Relaxed structures from a DFT study of these cases:
- tetrakis(tert-butoxo)hafnium adsorbed on a full inhibitor layer of butanethiol (bound by BuSH → C4H9S* + ½ H2; 6.1 per nm²) on bare Cu(111)
- the reaction Hf(OtBu)4 → Hf(OtBu)3* + OtBu* (Hf(OtBu)4 = tetrakis(tert-butoxo)hafnium) at a full inhibitor layer of butanethiol (bound by BuSH → C4H9S* + ½ H2; 6.1 per nm²) on bare Cu(111)
- the reaction [C4H9S]* + Hf(OtBu)4 → OtBu* + [C4H9S]Hf(OtBu)3* (Hf(OtBu)4 = tetrakis(tert-butoxo)hafnium) at a full inhibitor layer of butanethiol (bound by BuSH → C4H9S* + ½ H2; 6.1 per nm²) on bare Cu(111)
- the reaction Hf(OtBu)4 → C16H35HfO4* + H* (by C-H scission; Hf(OtBu)4 = tetrakis(tert-butoxo)hafnium) at a full inhibitor layer of butanethiol (bound by BuSH → C4H9S* + ½ H2; 6.1 per nm²) on bare Cu(111)
- tetrakis(tert-butoxo)hafnium adsorbed on a full inhibitor layer of butanethiol (bound by BuSH → C4H9S* + ½ H2; 6.1 per nm²), less one molecule per cell, on bare Cu(111)
- the reaction Hf(OtBu)4 → C16H35HfO4* + H* (by C-H scission; Hf(OtBu)4 = tetrakis(tert-butoxo)hafnium) at a full inhibitor layer of butanethiol (bound by BuSH → C4H9S* + ½ H2; 6.1 per nm²), less one molecule per cell, on bare Cu(111)
- the reaction [C4H9S]* + Hf(OtBu)4 → OtBu* + [C4H9S]Hf(OtBu)3* (Hf(OtBu)4 = tetrakis(tert-butoxo)hafnium) at a full inhibitor layer of butanethiol (bound by BuSH → C4H9S* + ½ H2; 6.1 per nm²), less one molecule per cell, on bare Cu(111)
- the reaction Hf(OtBu)4 → Hf(OtBu)3* + OtBu* (Hf(OtBu)4 = tetrakis(tert-butoxo)hafnium) at a full inhibitor layer of butanethiol (bound by BuSH → C4H9S* + ½ H2; 6.1 per nm²), less one molecule per cell, on bare Cu(111)

They can include metastable forms and reference structures, such as a clean host or a free molecule. Learned potentials proposed many of the starting structures, and made any amorphous part.

A slab (C52Cu108H117HfO4S9), relaxed in r2SCAN+rVV10 with the first 54 atoms held:
291
Lattice="13.0813 0 0 -6.5407 11.3288 0 0 0 35" pbc="T T F"
Cu 2.907 0 6
Cu 7.267 0 6
Cu 11.628 0 6
Cu 0.727 1.259 6
Cu 5.087 1.259 6
Cu 9.448 1.259 6
Cu -1.454 2.518 6
Cu 2.907 2.518 6
Cu 7.267 2.518 6
Cu 0.727 3.776 6
Cu 5.087 3.776 6
Cu 9.448 3.776 6
Cu -1.454 5.035 6
Cu 2.907 5.035 6
Cu 7.267 5.035 6
Cu -3.634 6.294 6
Cu 0.727 6.294 6
Cu 5.087 6.294 6
Cu -1.454 7.553 6
Cu 2.907 7.553 6
Cu 7.267 7.553 6
Cu -3.634 8.811 6
Cu 0.727 8.811 6
Cu 5.087 8.811 6
Cu -5.814 10.07 6
Cu -1.453 10.07 6
Cu 2.907 10.07 6
Cu 1.454 0 8.055
Cu 5.814 0 8.055
Cu 10.174 0 8.055
Cu -0.727 1.259 8.055
Cu 3.634 1.259 8.055
Cu 7.994 1.259 8.055
Cu 1.454 2.518 8.055
Cu 5.814 2.518 8.055
Cu 10.174 2.518 8.055
Cu -0.727 3.776 8.055
Cu 3.634 3.776 8.055
Cu 7.994 3.776 8.055
Cu -2.907 5.035 8.055
Cu 1.454 5.035 8.055
Cu 5.814 5.035 8.055
Cu -0.727 6.294 8.055
Cu 3.634 6.294 8.055
Cu 7.994 6.294 8.055
Cu -2.907 7.553 8.055
Cu 1.454 7.553 8.055
Cu 5.814 7.553 8.055
Cu -5.087 8.811 8.055
Cu -0.727 8.811 8.055
Cu 3.634 8.811 8.055
Cu -2.907 10.07 8.055
Cu 1.454 10.07 8.055
Cu 5.814 10.07 8.055
Cu 2.158 1.247 10.13
Cu 10.906 1.238 10.139
Cu 6.529 1.273 10.117
Cu 0.001 2.508 10.102
Cu 4.346 2.521 10.078
Cu 8.718 2.503 10.093
Cu 10.909 3.74 10.096
Cu 2.176 3.76 10.103
Cu 6.541 3.771 10.128
Cu -0.004 5.03 10.11
Cu 4.335 5.034 10.119
Cu 8.697 5.039 10.115
Cu -2.198 6.315 10.116
Cu 2.174 6.31 10.116
Cu 6.533 6.296 10.126
Cu -0.001 7.539 10.118
Cu 4.364 7.526 10.131
Cu 8.687 7.536 10.077
Cu -2.178 8.806 10.086
Cu 2.162 8.798 10.106
Cu 6.524 8.769 10.134
Cu 4.388 10.047 10.108
Cu -4.365 10.058 10.092
Cu 0.005 10.07 10.069
Cu -2.191 11.326 10.066
Cu 2.202 11.318 10.094
Cu 6.555 11.274 10.108
Cu 0.703 1.198 12.146
Cu 5.091 1.258 12.118
Cu 0.715 3.71 12.149
Cu 5.023 3.727 12.107
Cu 9.462 3.808 12.096
Cu -1.492 5.049 12.098
Cu -3.564 8.784 12.062
Cu -1.452 10.132 12.063
Cu 2.921 10.082 12.099
Cu -3.646 11.261 12.136
Cu 0.741 11.324 12.077
Cu 9.498 1.251 12.176
Cu 2.883 2.535 12.154
Cu 7.27 2.535 12.197
Cu -1.455 2.588 12.181
Cu 2.848 5.04 12.159
Cu 7.334 5.057 12.158
Cu 0.714 6.341 12.168
Cu 5.067 6.275 12.161
Cu 9.419 6.325 12.165
Cu -1.467 7.499 12.179
Cu 2.874 7.577 12.185
Cu 5.116 8.788 12.192
Cu 0.754 8.852 12.163
Cu 7.304 9.963 12.184
Cu 5.133 11.232 12.156
S 7.992 8.225 13.566
S 3.595 1.221 13.906
S 12.189 1.245 13.942
S 5.898 5.012 13.855
S -0.736 8.789 13.871
S 8.304 1.704 14.032
S 1.203 4.99 13.955
S 3.961 8.214 14.054
H 10.066 3.186 14.815
H -3.711 9.669 14.945
H 5.572 0.399 15.032
H 0.957 2.316 15.049
H 2.312 9.757 14.972
H 3.942 10.447 15.004
H 5.479 2.169 15.075
H 8.449 3.865 15.102
C -4.303 8.771 15.144
H 1.079 0.556 15.165
C 4.909 1.248 15.216
C 9.057 2.96 15.169
H 2.978 3.972 15.232
H 3.164 5.741 15.153
C 3.361 9.541 15.199
C 0.396 1.403 15.26
C 2.451 4.927 15.322
H 0.913 7.815 15.325
H 7.327 6.137 15.398
H -3.608 7.97 15.414
C -0.161 7.989 15.43
C 6.294 5.792 15.481
H -0.659 7.018 15.483
H 5.637 6.662 15.554
H 7.153 9.882 16.021
H 7.076 8.159 16.311
C 7.767 9.004 16.255
H 6.782 3.984 16.532
H 0.043 9.825 16.51
H 3.662 0.254 16.645
C 4.248 1.178 16.577
C -0.27 1.455 16.621
H 9.729 1.492 16.56
C 9.071 2.367 16.566
H 5.089 4.422 16.607
C 6.102 4.835 16.637
C -0.492 8.874 16.613
C 3.546 9.05 16.628
H -1.561 9.119 16.602
H 3.531 2.001 16.674
H -0.952 2.313 16.65
H 0.952 4.307 16.736
C 1.735 5.071 16.656
H 1.218 6.033 16.684
H 12.19 0.562 16.762
H 8.069 1.986 16.804
H 2.985 8.116 16.767
H 4.603 8.796 16.785
H 10.516 3.703 17.46
H 2.068 10.35 17.511
H 3.695 10.988 17.542
H 5.973 0.425 17.621
H 1.413 2.4 17.578
C -4.632 9.172 17.61
H -3.972 10.047 17.586
C 5.247 1.238 17.726
H 5.816 2.17 17.658
C 9.507 3.327 17.669
H 8.852 4.205 17.675
C 3.115 10.069 17.677
H 1.364 0.667 17.787
C 0.734 1.562 17.764
H 3.203 4.011 17.822
C 2.68 4.974 17.849
H 3.456 5.743 17.759
H -3.982 8.309 17.795
H 0.932 7.959 17.936
C -0.133 8.215 17.939
C 6.339 5.516 17.984
H 7.347 5.949 18.006
H -0.679 7.266 18.024
H 5.649 6.364 18.085
H 6.755 10.127 18.578
C 7.453 9.302 18.754
H 6.863 8.388 18.86
C 9.472 2.639 19.03
C 4.56 1.15 19.081
C 0.043 1.755 19.105
H 10.192 1.818 19.07
H -0.568 2.663 19.095
H 6.845 3.709 19.061
C -0.443 9.106 19.13
C 3.308 9.556 19.098
H 0.13 10.035 19.08
H 4.012 0.209 19.178
H 3.839 1.964 19.209
H 8.483 2.214 19.223
H 5.145 4.154 19.176
C 6.162 4.556 19.152
C 1.96 5.124 19.182
H -1.504 9.368 19.159
H 12.457 0.918 19.331
H 1.182 4.365 19.293
H 1.479 6.103 19.26
H 2.729 8.644 19.275
H 4.357 9.313 19.284
H -5.127 9.483 19.709
H 9.696 3.327 19.85
H 3 10.296 19.841
H 5.274 1.206 19.907
H 0.76 1.839 19.924
H -1.957 5.098 19.872
H 2.649 5.025 20.025
H 6.355 5.031 20.116
H -0.205 8.622 20.079
H -0.92 6.457 20.312
H 5.128 6.926 20.519
S -3.218 7.046 20.458
C -1.795 5.879 20.618
H 2.472 0.533 20.997
H 6.017 8.237 21.319
H 0.666 10.345 21.339
H 6.689 10.874 21.27
H -0.478 3.556 21.366
C 5.213 7.505 21.442
Cu 8.171 6.402 21.543
H 4.274 8.05 21.59
H 0.516 4.952 21.731
H 4.369 4.926 21.868
C -1.593 5.285 21.999
C 2.5 0.756 22.064
C -0.361 4.388 22.068
H 0.956 7.955 22.15
H 2.152 1.782 22.212
H 6.304 0.175 22.326
H -2.489 4.724 22.291
C -6.351 11.13 22.33
H 3.537 0.69 22.401
O 6.73 5.883 22.442
C 0.465 10.668 22.359
H -0.234 0.8 22.462
C 5.523 6.586 22.625
Hf -3.115 8.38 22.648
O -1.355 9.133 22.593
O -4.397 9.787 22.575
H -1.481 6.088 22.74
C 4.413 5.54 22.77
H 1.399 11.019 22.802
C -4.91 11.092 22.825
H 3.436 6.008 22.927
H 6.12 10.413 22.882
C 0.812 8.314 23.172
C -0.118 9.524 23.181
H 0.765 3.213 23.507
C -0.116 3.856 23.473
H 4.63 4.885 23.617
H 1.79 8.569 23.585
H -0.971 3.277 23.833
H 0.384 7.505 23.77
H 6.448 8.135 23.805
C 5.621 7.426 23.902
H 4.7 7.985 24.094
H 0.051 4.675 24.177
C 1.692 0.011 24.328
O -3.201 7.433 24.29
H 8.01 5.634 24.539
H 1.292 0.996 24.575
H 9.565 4.797 24.604
C -0.398 9.983 24.609
H -1.069 10.844 24.599
H -3.814 11.29 24.678
H 5.819 6.779 24.759
H -5.432 10.584 24.857
H 0.525 10.273 25.115
C 8.888 5.448 25.161
H -0.869 9.178 25.175
C -3.49 6.755 25.507
H -1.509 5.904 25.574
H 7.765 7.862 25.819
H 8.583 4.926 26.071
C -2.168 6.489 26.218
C -4.384 7.66 26.347
H -1.67 7.427 26.471
H -3.879 8.608 26.543
H -2.335 5.929 27.14
H 8.46 7.188 27.303

A slab (C52Cu108H117HfO4S9), relaxed in r2SCAN+rVV10 with the first 54 atoms held:
291
Lattice="13.0813 0 0 -6.5407 11.3288 0 0 0 35" pbc="T T F"
Cu 2.907 0 6
Cu 7.267 0 6
Cu 11.628 0 6
Cu 0.727 1.259 6
Cu 5.087 1.259 6
Cu 9.448 1.259 6
Cu -1.454 2.518 6
Cu 2.907 2.518 6
Cu 7.267 2.518 6
Cu 0.727 3.776 6
Cu 5.087 3.776 6
Cu 9.448 3.776 6
Cu -1.454 5.035 6
Cu 2.907 5.035 6
Cu 7.267 5.035 6
Cu -3.634 6.294 6
Cu 0.727 6.294 6
Cu 5.087 6.294 6
Cu -1.454 7.553 6
Cu 2.907 7.553 6
Cu 7.267 7.553 6
Cu -3.634 8.811 6
Cu 0.727 8.811 6
Cu 5.087 8.811 6
Cu -5.814 10.07 6
Cu -1.453 10.07 6
Cu 2.907 10.07 6
Cu 1.454 0 8.055
Cu 5.814 0 8.055
Cu 10.174 0 8.055
Cu -0.727 1.259 8.055
Cu 3.634 1.259 8.055
Cu 7.994 1.259 8.055
Cu 1.454 2.518 8.055
Cu 5.814 2.518 8.055
Cu 10.174 2.518 8.055
Cu -0.727 3.776 8.055
Cu 3.634 3.776 8.055
Cu 7.994 3.776 8.055
Cu -2.907 5.035 8.055
Cu 1.454 5.035 8.055
Cu 5.814 5.035 8.055
Cu -0.727 6.294 8.055
Cu 3.634 6.294 8.055
Cu 7.994 6.294 8.055
Cu -2.907 7.553 8.055
Cu 1.454 7.553 8.055
Cu 5.814 7.553 8.055
Cu -5.087 8.811 8.055
Cu -0.727 8.811 8.055
Cu 3.634 8.811 8.055
Cu -2.907 10.07 8.055
Cu 1.454 10.07 8.055
Cu 5.814 10.07 8.055
Cu 2.167 1.242 10.126
Cu 6.535 1.262 10.132
Cu 0.009 2.515 10.113
Cu 4.353 2.518 10.093
Cu 8.717 2.499 10.088
Cu 10.91 3.743 10.094
Cu 2.164 3.752 10.114
Cu 6.537 3.772 10.148
Cu -0.013 5.023 10.094
Cu 4.35 5.025 10.081
Cu 8.691 5.047 10.106
Cu -2.207 6.303 10.084
Cu 2.163 6.305 10.103
Cu 6.529 6.303 10.114
Cu 0.015 7.535 10.11
Cu 4.355 7.542 10.119
Cu 8.68 7.541 10.07
Cu -2.191 8.815 10.08
Cu 2.164 8.813 10.091
Cu 6.531 8.777 10.132
Cu -4.369 10.062 10.092
Cu -0.001 10.075 10.078
Cu 4.379 10.057 10.11
Cu -2.178 11.311 10.091
Cu 2.208 11.309 10.129
Cu 6.554 11.282 10.117
Cu 10.902 1.241 10.15
Cu 5.089 1.247 12.124
Cu 5.013 3.745 12.14
Cu 9.448 3.82 12.063
Cu -1.522 5.078 12.088
Cu 2.872 5.052 12.079
Cu 5.034 6.305 12.114
Cu -1.461 7.534 12.085
Cu 2.836 7.533 12.146
Cu -3.584 8.776 12.07
Cu 0.722 8.805 12.142
Cu -1.484 10.031 12.14
Cu -3.64 11.264 12.126
Cu 0.755 11.316 12.109
Cu 0.715 1.23 12.151
Cu 9.475 1.257 12.206
Cu 7.264 2.536 12.197
Cu -1.452 2.598 12.166
Cu 2.859 2.569 12.166
Cu 0.715 3.787 12.201
Cu 7.34 5.109 12.152
Cu 0.692 6.309 12.202
Cu -3.652 6.353 12.153
Cu 5.154 8.79 12.165
Cu 7.317 9.969 12.195
Cu 2.942 10.051 12.155
Cu 5.136 11.243 12.159
S 8.014 8.249 13.635
S 5.831 5.096 13.812
S 12.237 1.237 13.928
S 3.596 1.313 13.888
S 3.741 8.675 13.944
S -0.116 9.92 13.925
S 8.331 1.905 14.09
S 0.444 5.066 14.066
H 10.081 3.57 14.221
H 8.515 4.216 14.736
C 9.187 3.362 14.826
H -3.795 9.852 14.942
H 5.212 2.66 15.044
H 2.451 6.07 14.98
H 1.179 0.553 15.087
H 2.504 4.295 15.087
H -0.815 7.925 15.116
C -4.162 8.839 15.134
H 2.3 10.231 15.103
H 3.977 10.789 15.076
H 5.605 0.935 15.16
C 4.8 1.668 15.248
C 1.872 5.178 15.239
H -3.292 8.184 15.242
C 0.398 1.283 15.306
H 0.844 2.281 15.263
C 3.337 9.922 15.258
H 5.68 6.912 15.377
H 0.883 8.321 15.417
C -0.126 8.74 15.352
H -2.891 5.778 15.477
C 5.587 5.829 15.488
H 4.557 5.594 15.765
H -1.449 3.789 15.933
C 9.627 3.12 16.262
H 6.623 4.158 16.346
H 7.581 5.616 16.25
H 7.196 9.464 16.252
H 9.925 2.073 16.368
C -5.033 8.786 16.377
C 6.576 5.245 16.478
C -2.574 5.519 16.493
H 7.63 7.78 16.487
H -1.552 9.841 16.512
C -0.283 1.027 16.637
C 4.108 1.596 16.593
H 3.243 2.27 16.602
C -2.276 4.03 16.612
C 3.556 9.327 16.637
C -0.512 9.509 16.602
H 3.71 0.586 16.745
H 11.907 1.654 16.707
C 1.327 5.252 16.656
H -1.681 6.107 16.708
H 0.689 6.139 16.745
H 2.979 8.398 16.734
H 0.094 10.422 16.651
H 5.908 11.318 16.682
H 0.674 4.391 16.838
H 4.611 9.043 16.755
H 8.787 3.281 16.948
H -3.359 5.834 17.187
H -3.818 10.146 17.516
H 5.408 2.979 17.59
H -1.924 3.8 17.624
H 3.059 4.422 17.63
H 3.052 6.174 17.563
C -4.255 9.148 17.638
H 2.098 10.558 17.635
H 3.716 11.225 17.649
H 5.937 1.313 17.694
C 5.05 1.957 17.736
H 1.058 2.321 17.711
C 2.41 5.301 17.728
C 0.613 1.326 17.836
H -3.412 8.457 17.756
C 3.154 10.29 17.752
H 1.45 0.622 17.871
C 6.214 5.565 17.925
H -0.955 7.827 17.887
C -0.33 8.727 17.898
H 0.71 8.384 17.97
H 5.203 5.2 18.134
H 6.172 6.652 18.062
H 7.231 3.857 18.792
H 8.204 5.329 18.767
H 7.071 9.741 18.77
C 7.191 4.944 18.914
C -5.122 9.114 18.89
C -0.172 1.287 19.139
C 4.383 1.836 19.097
H -0.986 2.014 19.113
C 1.823 5.354 19.134
H 7.621 8.098 19.106
C -0.68 9.578 19.111
C 3.393 9.694 19.133
H -1.721 9.911 19.061
H 3.506 2.488 19.167
H -0.05 10.473 19.153
H 12.458 0.304 19.307
H 4.045 0.812 19.271
H 1.2 4.475 19.33
H 1.191 6.24 19.252
H 2.833 8.763 19.263
H 4.45 9.455 19.278
H 9.398 2.326 19.568
H -2.148 4.346 19.591
H -4.58 9.47 19.772
H 5.063 2.104 19.909
H 6.906 5.15 19.95
H 2.603 5.394 19.898
H 3.092 10.38 19.93
H 0.459 1.514 20.002
H -0.56 9.033 20.047
H 5.58 7.056 20.43
C 9.501 2.257 20.655
C -2.051 4.275 20.68
S -2.92 6.952 20.682
H 2.518 0.401 20.915
H 10.312 1.554 20.865
H -1.185 3.629 20.872
H -0.747 5.994 20.863
H 8.577 1.832 21.052
H 8.917 4.278 21.099
C -1.715 5.65 21.233
C 9.784 3.625 21.263
H 1.094 8.158 21.309
C 5.436 7.576 21.381
H 4.44 8.028 21.372
H 4.779 4.922 21.473
H 6.178 8.378 21.453
H 0.698 10.655 21.494
Cu 8.354 6.533 21.698
H -6.21 10.769 21.655
C 2.734 0.734 21.931
H 2.406 1.771 22.031
H 3.815 0.696 22.085
H -1.678 5.63 22.326
H 9.892 3.539 22.351
C 4.601 5.456 22.41
H 3.568 5.818 22.416
C 1.194 8.107 22.395
O 6.892 6.039 22.582
C 5.605 6.605 22.55
H 2.252 8.211 22.645
C 0.809 10.583 22.577
H 0.856 7.124 22.733
O -0.992 9.023 22.697
C -6.016 11.129 22.667
H 0.096 0.8 22.766
Hf -2.791 8.378 22.78
O -4.013 9.84 22.761
H 1.856 10.766 22.831
C -4.515 11.161 22.933
H 6.739 0.03 23.041
C 0.37 9.205 23.062
H 4.731 4.75 23.233
H 6.567 10.463 23.373
C 5.365 7.349 23.867
H 4.353 7.761 23.927
H 6.08 8.171 23.956
O -2.878 7.301 24.344
C 2.321 0.262 24.365
H 8.344 5.433 24.437
H 3.399 0.24 24.546
H 1.961 1.276 24.55
C 0.473 9.102 24.579
H 9.944 4.7 24.701
H 5.517 6.669 24.708
H 0.109 8.129 24.914
H 1.507 9.222 24.909
H -0.133 9.879 25.051
H -4.706 10.913 25.069
C 9.162 5.316 25.152
H 7.834 7.686 25.424
C -3.35 6.677 25.535
H 8.788 4.796 26.036
H -1.383 5.93 26.023
C 8.651 7.567 26.136
H -4.018 8.55 26.374
C -2.166 6.536 26.483
H -1.751 7.518 26.721
H 8.252 7.129 27.053
H -2.474 6.055 27.413

A slab (C36Cu108H81S9), relaxed in r2SCAN+rVV10 with the first 54 atoms held:
234
Lattice="13.0813 0 0 -6.5407 11.3288 0 0 0 27.5" pbc="T T F"
Cu 2.907 0 6
Cu 7.267 0 6
Cu 11.628 0 6
Cu 0.727 1.259 6
Cu 5.087 1.259 6
Cu 9.448 1.259 6
Cu -1.454 2.518 6
Cu 2.907 2.518 6
Cu 7.267 2.518 6
Cu 0.727 3.776 6
Cu 5.087 3.776 6
Cu 9.448 3.776 6
Cu -1.454 5.035 6
Cu 2.907 5.035 6
Cu 7.267 5.035 6
Cu -3.634 6.294 6
Cu 0.727 6.294 6
Cu 5.087 6.294 6
Cu -1.454 7.553 6
Cu 2.907 7.553 6
Cu 7.267 7.553 6
Cu -3.634 8.811 6
Cu 0.727 8.811 6
Cu 5.087 8.811 6
Cu -5.814 10.07 6
Cu -1.453 10.07 6
Cu 2.907 10.07 6
Cu 1.454 0 8.055
Cu 5.814 0 8.055
Cu 10.174 0 8.055
Cu -0.727 1.259 8.055
Cu 3.634 1.259 8.055
Cu 7.994 1.259 8.055
Cu 1.454 2.518 8.055
Cu 5.814 2.518 8.055
Cu 10.174 2.518 8.055
Cu -0.727 3.776 8.055
Cu 3.634 3.776 8.055
Cu 7.994 3.776 8.055
Cu -2.907 5.035 8.055
Cu 1.454 5.035 8.055
Cu 5.814 5.035 8.055
Cu -0.727 6.294 8.055
Cu 3.634 6.294 8.055
Cu 7.994 6.294 8.055
Cu -2.907 7.553 8.055
Cu 1.454 7.553 8.055
Cu 5.814 7.553 8.055
Cu -5.087 8.811 8.055
Cu -0.727 8.811 8.055
Cu 3.634 8.811 8.055
Cu -2.907 10.07 8.055
Cu 1.454 10.07 8.055
Cu 5.814 10.07 8.055
Cu 2.168 1.241 10.133
Cu 10.898 1.238 10.148
Cu 6.533 1.261 10.131
Cu 0.005 2.513 10.106
Cu 4.352 2.519 10.094
Cu 8.714 2.5 10.087
Cu 2.163 3.748 10.115
Cu 10.906 3.742 10.097
Cu -0.017 5.02 10.092
Cu 4.348 5.025 10.075
Cu 8.685 5.047 10.108
Cu -2.206 6.302 10.084
Cu 2.159 6.302 10.103
Cu 6.531 6.308 10.114
Cu 0.014 7.531 10.107
Cu 4.359 7.541 10.122
Cu 8.683 7.542 10.07
Cu -2.189 8.815 10.082
Cu 2.168 8.81 10.09
Cu 6.541 8.781 10.127
Cu -4.363 10.068 10.096
Cu -0.001 10.072 10.08
Cu 4.38 10.058 10.11
Cu -2.176 11.308 10.098
Cu 2.203 11.31 10.128
Cu 6.553 11.281 10.119
Cu 6.535 3.772 10.152
Cu 0.703 1.235 12.148
Cu 5.083 1.251 12.126
Cu 5.007 3.754 12.141
Cu 9.435 3.823 12.065
Cu 2.873 5.047 12.075
Cu -1.529 5.076 12.093
Cu -3.657 6.348 12.144
Cu 5.045 6.286 12.117
Cu -1.462 7.533 12.085
Cu 2.84 7.512 12.146
Cu -3.586 8.776 12.067
Cu 0.728 8.793 12.133
Cu 5.182 8.782 12.149
Cu 2.934 10.065 12.143
Cu -3.632 11.28 12.147
Cu 0.741 11.312 12.113
Cu 9.464 1.265 12.198
Cu 7.254 2.535 12.201
Cu -1.456 2.597 12.163
Cu 2.861 2.566 12.176
Cu 0.716 3.779 12.191
Cu 7.321 5.115 12.16
Cu 0.688 6.292 12.201
Cu -5.755 9.99 12.197
Cu -1.479 10.029 12.154
Cu 5.139 11.246 12.168
S 8.039 8.332 13.68
S 3.618 1.322 13.923
S 12.112 1.251 13.947
S 5.823 5.079 13.86
S 3.723 8.754 13.882
S -0.11 9.843 13.946
S 0.313 5.032 14.046
S 8.323 1.873 14.086
H 10.057 3.552 14.287
H 8.457 4.19 14.713
C 9.134 3.344 14.847
H -3.769 9.978 14.939
H 1.044 0.415 15.003
H 5.475 2.457 14.971
H 2.466 4.417 14.986
H 5.598 0.696 15.13
H 0.938 2.178 15.089
H 2.168 6.164 15.095
H -0.825 7.844 15.132
C -4.067 8.942 15.126
C 0.375 1.251 15.221
C 4.922 1.55 15.223
C 1.718 5.177 15.241
H -3.157 8.335 15.155
H 2.315 10.155 15.239
H 3.967 10.781 15.152
H 6.003 7.016 15.252
H 0.909 8.142 15.307
C -0.078 8.615 15.336
C 3.371 9.879 15.311
H -3.107 5.817 15.405
C 5.476 6.068 15.383
H 4.404 6.268 15.406
H -1.629 3.998 16.212
C 9.493 3.139 16.309
H 9.908 2.134 16.441
H 6.998 5.01 16.444
C -4.842 8.805 16.423
H 7.361 9.465 16.397
C -2.988 5.624 16.476
H 7.857 7.781 16.497
C -0.222 1.145 16.611
C 4.29 1.622 16.596
C 5.951 5.301 16.599
H 4.77 8.933 16.64
C 3.702 9.183 16.618
C -0.316 9.347 16.643
H -1.328 9.768 16.642
H 12.266 0.226 16.684
H 3.622 0.766 16.737
H 3.656 2.515 16.664
C 10.516 4.187 16.75
H 5.383 4.369 16.687
C 1.188 5.007 16.654
H 3.163 8.229 16.667
H 0.367 10.204 16.69
H -0.915 1.976 16.778
H 0.769 4.001 16.77
H 0.356 5.703 16.814
H 8.586 3.186 16.928
H -2.244 6.322 16.865
H 9.145 5.862 16.972
H 6.046 2.445 17.547
H 3.105 4.578 17.539
H -3.515 10.091 17.531
H 1.497 0.276 17.561
H 1.489 2.022 17.584
H 2.641 6.268 17.596
H 5.912 0.708 17.672
C 0.846 1.143 17.7
C 5.329 1.633 17.715
C 2.255 5.248 17.715
H -3.175 8.383 17.719
C -3.991 9.111 17.652
H -2.352 4.073 17.819
H 6.356 7.059 17.775
C 3.344 10.023 17.841
H 2.284 10.296 17.795
H 3.899 10.966 17.816
C 5.849 6.099 17.896
H -0.809 7.631 17.868
H 0.895 8.05 17.858
C -0.116 8.479 17.881
H 4.807 6.328 18.13
H 7.436 4.864 18.685
H 10.149 1.841 18.941
C -4.798 9.089 18.941
H 7.435 9.776 18.891
C 0.246 1.131 19.098
C 4.683 1.772 19.087
C 1.725 5.06 19.13
C 6.474 5.329 19.053
H 7.888 8.084 19.132
C 3.631 9.284 19.141
H 12.646 0.286 19.229
H 4.113 2.704 19.164
H 3.058 8.353 19.195
H 4.692 9.025 19.218
C -0.315 9.265 19.17
H -1.322 9.689 19.213
H 0.399 10.092 19.241
H 3.983 0.951 19.271
H -0.331 2.04 19.277
H 1.381 4.033 19.286
H 0.877 5.723 19.32
H 5.887 4.465 19.37
Cu 8.484 5.807 19.725
H 8.756 1.249 19.847
H -4.188 9.348 19.808
H 1.016 1.062 19.869
C 9.74 1.714 19.946
H 5.424 1.758 19.889
H -1.55 3.781 19.887
H 2.493 5.271 19.878
H 6.596 5.962 19.962
H -0.195 8.629 20.048
H 3.368 9.884 20.013
H 9.011 3.73 20.097
S -2.703 6.441 20.345
H 10.389 1.014 20.478
C 9.664 3.049 20.672
C -2.062 3.716 20.853
H -1.444 3.075 21.495
C -2.117 5.108 21.468
H 9.185 2.927 21.65
H -1.113 5.42 21.762
H -2.732 5.103 22.371
